Relaxed structures: F-43m GaAs(111)A on R3m Sb2TeSe2(0001)

4 cells of GaAs(111)A on 4 of Sb2TeSe2(0001), with [10-1] along [1-210]; the film is strained by +3.0% and +3.0% in the plane and −1.1% along its normal. The learned potential PET-MAD placed the film on the substrate, for up to three pairs of terminations. DFT then relaxed up to 6 Å on each side of the interface, with the rest of the substrate held and the rest of the film rigid, and the same atoms of each slab alone.

The interface (28 As, 28 Ga, 24 Sb, 24 Se and 12 Te atoms), relaxed in r2SCAN+rVV10:
116
Lattice="8.227 0 0 -4.1135 7.1247 0 0 0 64" pbc="T T F"
Se 0.005 2.375 6.631
Se 4.119 2.375 6.631
Se -2.052 5.937 6.631
Se 2.062 5.937 6.631
Sb 0.002 -0.001 8.126
Sb 4.116 -0.001 8.126
Sb -2.054 3.562 8.126
Sb 2.059 3.562 8.126
Se 2.062 1.19 9.957
Se 6.176 1.19 9.957
Se 0.006 4.752 9.957
Se 4.119 4.752 9.957
Sb 0 2.375 11.806
Sb 4.113 2.375 11.806
Sb -2.057 5.937 11.806
Sb 2.057 5.937 11.806
Te 0 0 13.575
Te 4.114 0 13.575
Te -2.057 3.562 13.575
Te 2.057 3.562 13.575
Se 2.057 1.188 16.564
Se 6.17 1.188 16.564
Se 0 4.75 16.564
Se 4.114 4.75 16.564
Sb 0 2.375 18.07
Sb 4.113 2.375 18.07
Sb -2.057 5.937 18.07
Sb 2.057 5.937 18.07
Se 0 0 19.877
Se 4.114 0 19.877
Se -2.057 3.562 19.877
Se 2.057 3.562 19.877
Sb 2.057 1.188 21.724
Sb 6.17 1.188 21.724
Sb 0 4.75 21.724
Sb 4.114 4.75 21.724
Te 0 2.375 23.494
Te 4.113 2.375 23.494
Te -2.057 5.937 23.494
Te 2.057 5.937 23.494
Se 0 0 26.482
Se 4.114 0 26.482
Se -2.057 3.562 26.482
Se 2.057 3.562 26.482
Sb 2.057 1.188 27.989
Sb 6.17 1.188 27.989
Sb 0 4.75 27.989
Sb 4.114 4.75 27.989
Se -0.014 2.383 29.837
Se 4.103 2.383 29.836
Se -2.069 5.943 29.836
Se 2.047 5.943 29.796
Sb 6.155 3.571 31.627
Sb 0.014 0.027 31.672
Sb 4.071 0.024 31.676
Sb 2.04 3.536 31.672
Te 6.146 1.205 33.426
Te -0.026 4.762 33.425
Te 4.091 4.763 33.422
Te 2.034 1.2 33.498
Ga 6.15 1.024 36.461
Ga 3.967 4.837 36.458
Ga 0.134 4.853 36.461
As 0.188 0.113 36.628
As 3.874 0.141 36.626
As 2.055 3.347 36.628
As -2.058 3.566 36.702
Ga 4.097 0.013 39.104
Ga 8.22 0.007 39.107
Ga 2.05 3.569 39.106
Ga 6.164 3.569 39.186
As 0.003 2.377 39.922
As 4.1 2.38 39.923
As 2.046 5.946 39.913
As -2.066 5.951 39.923
Ga 0.007 2.374 42.37
Ga 4.121 2.374 42.37
Ga -2.049 5.936 42.37
Ga 2.064 5.936 42.37
As 2.064 1.186 43.145
As 6.177 1.186 43.145
As 0.007 4.749 43.145
As 4.12 4.749 43.145
Ga 2.064 1.186 45.594
Ga 6.178 1.186 45.594
Ga 0.007 4.749 45.594
Ga 4.121 4.749 45.594
As -2.05 3.561 46.369
As 2.064 3.561 46.369
As -4.106 7.124 46.369
As 0.007 7.124 46.369
Ga -2.049 3.561 48.819
Ga 2.064 3.561 48.819
Ga -4.106 7.124 48.819
Ga 0.007 7.124 48.819
As 0.007 2.374 49.593
As 4.12 2.374 49.593
As -2.05 5.936 49.593
As 2.064 5.936 49.593
Ga 0.007 2.374 52.043
Ga 4.121 2.374 52.043
Ga -2.049 5.936 52.043
Ga 2.064 5.936 52.043
As 0.01 4.746 52.591
As 2.08 1.191 52.84
As 4.125 4.732 52.848
As 6.148 1.208 52.948
Ga 0.155 4.67 54.917
Ga 1.898 1.221 55.338
Ga 3.999 4.86 55.347
Ga 6.304 1.112 55.495
As -2 3.663 55.988
As -0.064 7.042 55.957
As 1.96 3.611 56.16
As -4.071 7.094 56.313
Ga -0.592 5.067 57.378

The strained slab of F-43m GaAs(111)A alone (28 As and 28 Ga atoms), relaxed in r2SCAN+rVV10:
56
Lattice="8.227 0 0 -4.1135 7.1247 0 0 0 34.56" pbc="T T F"
As 0.173 0.119 6.924
As 3.864 0.144 6.92
Ga 6.136 1.013 6.879
As 2.04 3.353 6.924
Ga 0.134 4.866 6.879
Ga 3.931 4.855 6.88
As 6.152 3.573 6.981
Ga 4.084 0.021 9.411
Ga 8.207 0.017 9.415
Ga 2.035 3.576 9.415
Ga 6.149 3.579 9.485
As -0.015 2.387 10.235
As 4.086 2.389 10.236
As -2.079 5.96 10.237
As 2.033 5.955 10.234
Ga -0.016 2.389 12.687
Ga 4.098 2.389 12.687
Ga -2.072 5.951 12.687
Ga 2.041 5.951 12.687
As 2.041 1.201 13.461
As 6.154 1.201 13.461
As -0.016 4.763 13.461
As 4.098 4.763 13.461
Ga 2.041 1.201 15.911
Ga 6.155 1.201 15.911
Ga -0.016 4.763 15.911
Ga 4.098 4.763 15.911
As 4.098 0.014 16.686
As 8.211 0.014 16.686
As 2.041 3.576 16.686
As 6.154 3.576 16.686
Ga 4.098 0.014 19.135
Ga 8.211 0.014 19.135
Ga 2.041 3.576 19.135
Ga 6.155 3.576 19.135
As -0.016 2.388 19.91
As 4.098 2.388 19.91
As -2.072 5.951 19.91
As 2.041 5.951 19.91
Ga -0.016 2.389 22.36
Ga 4.098 2.389 22.36
Ga -2.072 5.951 22.36
Ga 2.041 5.951 22.36
As -0.013 4.761 22.908
As 2.057 1.206 23.157
As 4.102 4.747 23.165
As 6.125 1.223 23.265
Ga 0.133 4.684 25.234
Ga 1.875 1.236 25.655
Ga 3.976 4.875 25.663
Ga 6.281 1.127 25.812
As -2.022 3.678 26.305
As -0.087 7.057 26.274
As 1.937 3.626 26.477
As -4.094 7.109 26.63
Ga -0.615 5.082 27.695

The interface (28 As, 28 Ga, 24 Sb, 24 Se and 12 Te atoms), relaxed in r2SCAN+rVV10:
116
Lattice="8.227 0 0 -4.1135 7.1247 0 0 0 64" pbc="T T F"
Se 0.005 2.375 6.519
Se 4.119 2.375 6.519
Se -2.052 5.937 6.519
Se 2.062 5.937 6.519
Sb 0.002 -0.001 8.015
Sb 4.116 -0.001 8.015
Sb -2.054 3.562 8.015
Sb 2.059 3.562 8.015
Se 2.062 1.19 9.846
Se 6.176 1.19 9.846
Se 0.006 4.752 9.846
Se 4.119 4.752 9.846
Sb 0 2.375 11.694
Sb 4.113 2.375 11.694
Sb -2.057 5.937 11.694
Sb 2.057 5.937 11.694
Te 0 0 13.464
Te 4.114 0 13.464
Te -2.057 3.562 13.464
Te 2.057 3.562 13.464
Se 2.057 1.188 16.452
Se 6.17 1.188 16.452
Se 0 4.75 16.452
Se 4.114 4.75 16.452
Sb 0 2.375 17.959
Sb 4.113 2.375 17.959
Sb -2.057 5.937 17.959
Sb 2.057 5.937 17.959
Se 0 0 19.765
Se 4.114 0 19.765
Se -2.057 3.562 19.765
Se 2.057 3.562 19.765
Sb 2.057 1.188 21.613
Sb 6.17 1.188 21.613
Sb 0 4.75 21.613
Sb 4.114 4.75 21.613
Te 0 2.375 23.383
Te 4.113 2.375 23.383
Te -2.057 5.937 23.383
Te 2.057 5.937 23.383
Se 0 0 26.371
Se 4.114 0 26.371
Se -2.057 3.562 26.371
Se 2.057 3.562 26.371
Sb 2.057 1.188 27.878
Sb 6.17 1.188 27.878
Sb 0 4.75 27.878
Sb 4.114 4.75 27.878
Se -0.019 2.364 29.696
Se 4.125 2.367 29.69
Se 2.056 5.957 29.697
Se -2.06 5.938 29.752
Sb 2.047 3.566 31.521
Sb 4.116 0.005 31.576
Sb 8.22 0.002 31.57
Sb 6.165 3.555 31.575
Te 2.046 1.235 33.331
Te 0.015 4.739 33.335
Te 4.065 4.732 33.33
Te 6.16 1.192 33.381
As -2.068 5.936 35.358
Ga -2.092 3.781 36.894
Ga -3.937 7.014 36.892
Ga -0.214 7.032 36.895
As 6.149 1.191 37.438
Ga 2.009 3.581 37.745
As 2.029 1.206 37.95
As 4.076 4.752 37.949
As -0.049 4.769 37.969
Ga 6.141 1.194 40.101
Ga 2.027 1.214 40.391
Ga -0.012 4.747 40.403
Ga 4.067 4.748 40.391
As -0.032 2.383 41.1
As 4.082 2.383 41.1
As -2.088 5.946 41.1
As 2.025 5.946 41.1
Ga -0.032 2.383 43.549
Ga 4.082 2.383 43.549
Ga -2.088 5.946 43.549
Ga 2.025 5.946 43.549
As 4.082 0.009 44.324
As 8.195 0.009 44.324
As 2.025 3.571 44.324
As 6.138 3.571 44.324
Ga 4.082 0.008 46.773
Ga 8.195 0.008 46.773
Ga 2.025 3.571 46.773
Ga 6.139 3.571 46.773
As 2.025 1.196 47.548
As 6.138 1.196 47.548
As -0.032 4.758 47.548
As 4.082 4.758 47.548
Ga 2.025 1.196 49.998
Ga 6.139 1.196 49.998
Ga -0.032 4.758 49.998
Ga 4.082 4.758 49.998
As -0.032 2.383 50.772
As 4.082 2.383 50.772
As -2.088 5.946 50.772
As 2.025 5.946 50.772
Ga -0.019 2.4 53.234
Ga 4.059 2.399 53.234
Ga 2.019 5.932 53.234
Ga -2.091 5.951 53.224
As 4.096 0.026 54.019
As 8.172 0.025 54.013
As 2.021 3.577 53.99
As 6.133 3.554 54.014
Ga 2.018 3.584 56.442
Ga -2.094 4.094 56.413
Ga -3.693 6.878 56.413
Ga -0.492 6.879 56.417
As 2.019 1.247 57.473
As -0.005 4.745 57.478
As 4.045 4.746 57.475

The strained slab of F-43m GaAs(111)A alone (28 As and 28 Ga atoms), relaxed in r2SCAN+rVV10:
56
Lattice="8.227 0 0 -4.1135 7.1247 0 0 0 35.84" pbc="T T F"
As -2.068 5.929 6.805
Ga -2.083 3.841 8.367
Ga -3.87 6.971 8.359
Ga -0.268 6.985 8.366
As 6.154 1.181 8.86
Ga 2.021 3.571 9.29
As 2.035 1.199 9.445
As 4.082 4.744 9.445
As -0.033 4.755 9.462
Ga 6.146 1.192 11.542
Ga 2.033 1.212 11.879
Ga -0.004 4.742 11.89
Ga 4.072 4.743 11.879
As -0.025 2.38 12.578
As 4.088 2.38 12.578
As -2.082 5.942 12.578
As 2.032 5.942 12.578
Ga -0.025 2.379 15.028
Ga 4.089 2.379 15.028
Ga -2.082 5.942 15.028
Ga 2.032 5.942 15.028
As 4.088 0.005 15.803
As 8.202 0.005 15.803
As 2.032 3.567 15.803
As 6.145 3.567 15.803
Ga 4.089 0.004 18.252
Ga 8.202 0.004 18.252
Ga 2.032 3.567 18.252
Ga 6.145 3.567 18.252
As 2.032 1.192 19.027
As 6.145 1.192 19.027
As -0.025 4.755 19.027
As 4.088 4.755 19.027
Ga 2.032 1.192 21.477
Ga 6.145 1.192 21.477
Ga -0.025 4.754 21.477
Ga 4.089 4.754 21.477
As -0.025 2.38 22.251
As 4.088 2.38 22.251
As -2.082 5.942 22.251
As 2.032 5.942 22.251
Ga -0.013 2.396 24.712
Ga 4.066 2.395 24.713
Ga -2.085 5.947 24.703
Ga 2.026 5.928 24.713
As 4.103 0.022 25.497
As 8.179 0.021 25.492
As 6.14 3.55 25.493
As 2.028 3.573 25.469
Ga 2.025 3.58 27.921
Ga -2.087 4.09 27.892
Ga -3.687 6.874 27.892
Ga -0.485 6.875 27.896
As 2.025 1.244 28.952
As 0.002 4.741 28.957
As 4.051 4.742 28.954
